Relaxed structures: I4/mcm KInTe2(211) on P42/mnm SnO2(101)

1 cell of KInTe2(211) on 3 of SnO2(101), with [1-1-1] along [1-1-1]; the film is strained by +4.7% and −2.3% in the plane and −0.4% along its normal. The learned potential PET-MAD placed the film on the substrate, for up to three pairs of terminations. DFT then relaxed up to 6 Å on each side of the interface, with the rest of the substrate held and the rest of the film rigid, and the same atoms of each slab alone.

The interface (14 In, 14 K, 84 O, 42 Sn and 28 Te atoms), relaxed in r2SCAN+rVV10:
182
Lattice="4.7519 5.7317 0 -9.5039 5.7317 0 0 0 56" pbc="T T F"
O -3.258 3.852 7.332
O 1.494 3.851 7.332
O -8.627 6.72 7.333
O -3.876 6.72 7.333
O 0.876 6.72 7.333
O -3.258 9.583 7.332
Sn -2.557 2.227 8.206
Sn -4.57 5.092 8.206
Sn 0.182 5.092 8.206
Sn -7.309 7.959 8.206
Sn -2.557 7.959 8.206
Sn -4.57 10.824 8.206
O -0.912 3.379 8.906
O -6.218 6.245 8.904
O -1.466 6.245 8.904
O 3.286 6.245 8.904
O -5.663 9.11 8.906
O -0.912 9.11 8.906
O -3.297 2.027 10.087
O 1.455 2.027 10.087
O -3.832 4.892 10.088
O 0.92 4.892 10.088
O -3.297 7.759 10.087
O -3.832 10.623 10.088
Sn -4.784 3.222 10.814
Sn -0.032 3.222 10.814
Sn -7.097 6.088 10.813
Sn -2.345 6.088 10.813
Sn 2.407 6.088 10.813
Sn -4.784 8.953 10.814
O -0.927 1.568 11.634
O -6.204 4.433 11.632
O -1.452 4.433 11.632
O 3.3 4.433 11.632
O -5.679 7.3 11.634
O -0.927 7.299 11.634
O -3.828 3.098 12.661
O 0.923 3.098 12.661
O -8.052 5.964 12.661
O -3.3 5.964 12.661
O 1.452 5.964 12.661
O -3.828 8.829 12.661
Sn 0 1.436 13.473
Sn -7.128 4.302 13.473
Sn -2.376 4.302 13.473
Sn 2.376 4.302 13.473
Sn -4.752 7.168 13.473
Sn 0 7.168 13.473
O -1.452 2.64 14.285
O -5.676 5.506 14.285
O -0.923 5.506 14.285
O 3.828 5.506 14.285
O -6.204 8.372 14.285
O -1.452 8.372 14.285
O 0.923 1.306 15.318
O -3.3 4.172 15.318
O 1.452 4.172 15.318
O -3.828 7.037 15.318
O 0.924 7.037 15.318
O -3.3 9.903 15.318
Sn -2.376 2.51 16.13
Sn -4.752 5.376 16.13
Sn 0 5.376 16.13
Sn -7.128 8.242 16.13
Sn -2.376 8.242 16.13
Sn -4.752 11.107 16.13
O -5.676 3.714 16.942
O -0.923 3.714 16.942
O -6.204 6.58 16.942
O -1.452 6.58 16.942
O 3.3 6.58 16.942
O -5.676 9.446 16.942
O -3.3 2.38 17.975
O 1.452 2.38 17.975
O -8.58 5.246 17.975
O -3.828 5.246 17.975
O 0.924 5.246 17.975
O -3.3 8.111 17.975
Sn -4.752 3.584 18.787
Sn 0 3.584 18.787
Sn -7.128 6.45 18.787
Sn -2.376 6.45 18.787
Sn 2.376 6.45 18.787
Sn -4.752 9.316 18.787
O -0.923 1.922 19.599
O -6.204 4.788 19.599
O -1.452 4.788 19.599
O 3.3 4.788 19.599
O -5.676 7.654 19.599
O -0.923 7.654 19.599
O 0.921 3.449 20.627
O -3.838 3.474 20.641
O -8.064 6.308 20.637
O -3.286 6.299 20.63
O 1.44 6.338 20.616
O -3.8 9.172 20.619
Sn 2.361 4.677 21.4
Sn -4.687 7.511 21.419
Sn -0.007 7.572 21.448
Sn 0.002 1.793 21.455
Sn -7.167 4.647 21.48
Sn -2.38 4.641 21.455
O -6.165 8.724 22.106
O -5.721 5.898 22.203
O -0.911 5.869 22.15
O 3.827 5.851 22.204
O -1.411 3.037 22.29
O -1.468 8.744 22.331
O 1.003 7.366 23.246
O 0.926 1.631 23.328
O 1.484 4.44 23.257
O -3.29 4.552 23.347
O -3.837 7.366 23.338
O -3.325 10.264 23.396
Sn 0.028 5.661 23.909
Sn -6.95 8.437 23.909
Sn -4.905 5.696 24.031
Sn 4.573 5.651 24.104
Sn -2.279 2.853 24.175
Sn -2.307 8.58 24.272
O -1.444 1.216 24.902
O -1.196 6.914 24.882
O -5.802 9.752 24.869
O -5.664 4.164 25.008
O -0.893 4.241 24.976
O -6.23 6.931 24.99
In -1.817 5.659 26.541
Te -3.39 3.206 26.849
Te -3.297 8.025 26.953
K -6.563 8.94 27.108
K -5.926 5.419 27.417
Te -9.183 6.11 27.408
Te 0.378 5.139 28.177
In -1.011 2.668 28.295
K -0.412 8.119 29.954
In -5.05 10.93 30.059
Te -6.588 8.55 30.364
Te -3.08 5.451 30.738
Te -1.581 1.803 30.93
Te -2.753 10.182 31.488
In -4.275 7.792 31.735
K 0.445 4.923 31.751
K 1.214 1.751 33.391
In -3.567 4.605 33.405
Te -0.339 7.949 33.656
Te 3.215 4.903 34.163
Te -4.813 6.939 34.376
Te -1.264 3.895 34.887
In 1.966 7.236 35.134
K -2.817 10.099 35.15
In 2.674 4.049 36.804
K -2.049 6.927 36.791
Te 1.15 1.661 37.056
Te -4.8 4.347 37.563
Te 1.428 6.383 37.776
Te -4.526 9.07 38.287
K -1.328 3.811 38.55
In -6.048 6.68 38.534
K -0.56 0.64 40.191
In -5.341 3.493 40.204
Te -2.112 6.837 40.455
Te 1.442 3.791 40.962
Te -6.587 5.827 41.176
Te -3.037 2.783 41.687
In 0.193 6.125 41.933
K -4.59 8.987 41.949
In 0.901 2.937 43.604
K -3.822 5.816 43.59
Te -0.623 0.549 43.855
Te -1.803 8.987 44.372
Te -0.333 5.269 44.571
Te -6.302 7.911 45.063
K -3.009 2.7 45.375
In -7.864 5.546 45.35
K 2.473 5.186 46.904
In -2.298 8.163 47.024
Te -3.751 5.717 47.247
Te -0.185 2.59 48.018
In -1.155 5.052 48.004
Te -3.684 10.401 48.003
Te 0.055 7.5 48.44
K -6.35 7.485 48.624

The strained slab of I4/mcm KInTe2(211) alone (14 In, 14 K and 28 Te atoms), relaxed in r2SCAN+rVV10:
56
Lattice="4.7519 5.7317 0 -9.5039 5.7317 0 0 0 35.84" pbc="T T F"
K -6.525 9.023 6.911
Te -3.399 3.271 7.133
In -2.194 5.706 7.6
Te -9.205 6.081 7.607
Te -3.187 8.155 7.607
Te 0.387 5.013 8.378
In -1.083 2.581 8.589
K -5.855 5.55 8.672
K -0.355 8.057 10.206
In -5.023 10.93 10.245
Te -6.578 8.567 10.527
Te -3.041 5.475 11.029
Te -1.581 1.754 11.238
Te -2.756 10.197 11.748
K 0.443 4.938 12.01
In -4.278 7.807 11.994
K 1.211 1.766 13.651
In -3.57 4.62 13.664
Te -0.342 7.963 13.916
Te 3.212 4.918 14.423
Te -4.816 6.953 14.636
Te -1.266 3.909 15.147
In 1.964 7.251 15.394
K -2.82 10.114 15.41
In 2.671 4.064 17.064
K -2.052 6.942 17.051
Te 1.147 1.676 17.315
Te -4.803 4.362 17.823
Te 1.425 6.397 18.036
Te -4.529 9.085 18.547
K -1.33 3.826 18.81
In -6.051 6.695 18.794
K -0.562 0.654 20.45
In -5.343 3.508 20.464
Te -2.115 6.851 20.715
Te 1.439 3.806 21.222
Te -6.589 5.841 21.435
Te -3.04 2.798 21.946
In 0.19 6.139 22.193
K -4.593 9.002 22.209
K -3.825 5.83 23.85
In 0.898 2.952 23.863
Te -0.626 0.564 24.115
Te -1.806 9.002 24.632
Te -0.336 5.283 24.831
Te -6.305 7.925 25.323
K -3.011 2.714 25.635
In -7.867 5.56 25.61
K 2.47 5.201 27.164
In -2.301 8.178 27.284
Te -3.754 5.732 27.507
Te -0.188 2.605 28.277
In -1.158 5.067 28.264
Te -3.686 10.415 28.262
Te 0.052 7.515 28.7
K -6.353 7.5 28.884
